Relaxed crystal structures

K2Mo2O7 (P-1), relaxed in r2SCAN:
{"group": "P-1", "cell": {"a": 6.979, "b": 7.244, "c": 7.56, "alpha": 82.08, "beta": 68.34, "gamma": 85.66}, "sites": [["K", "2i", 0.1943, 0.3374, 0.3445], ["K", "2i", 0.2612, 0.8805, 0.0641], ["Mo", "2i", 0.2531, 0.4121, 0.8074], ["Mo", "2i", 0.3269, 0.8497, 0.5535], ["O", "2i", 0.0109, 0.5901, 0.1492], ["O", "2i", 0.1183, 0.9608, 0.7107], ["O", "2i", 0.2136, 0.708, 0.4531], ["O", "2i", 0.3232, 0.2703, 0.9814], ["O", "2i", 0.3511, 0.6494, 0.7665], ["O", "2i", 0.3789, 0.3142, 0.593], ["O", "2i", 0.4431, 0.0312, 0.3579]]}

Na2Mo2O7 (P-1), relaxed in r2SCAN:
{"group": "P-1", "cell": {"a": 6.083, "b": 7.349, "c": 7.667, "alpha": 110.87, "beta": 94.35, "gamma": 111.63}, "sites": [["Na", "2i", 0.2354, 0.2465, 0.2411], ["Na", "2i", 0.2309, 0.7503, 0.5552], ["Mo", "2i", 0.2384, 0.7363, 0.0527], ["Mo", "2i", 0.328, 0.3353, 0.7445], ["O", "2i", 0.0746, 0.3828, 0.8916], ["O", "2i", 0.141, 0.7819, 0.8614], ["O", "2i", 0.1734, 0.062, 0.6582], ["O", "2i", 0.2362, 0.4111, 0.5685], ["O", "2i", 0.3642, 0.6237, 0.2724], ["O", "2i", 0.3698, 0.9898, 0.2415], ["O", "2i", 0.5022, 0.3287, 0.0262]]}
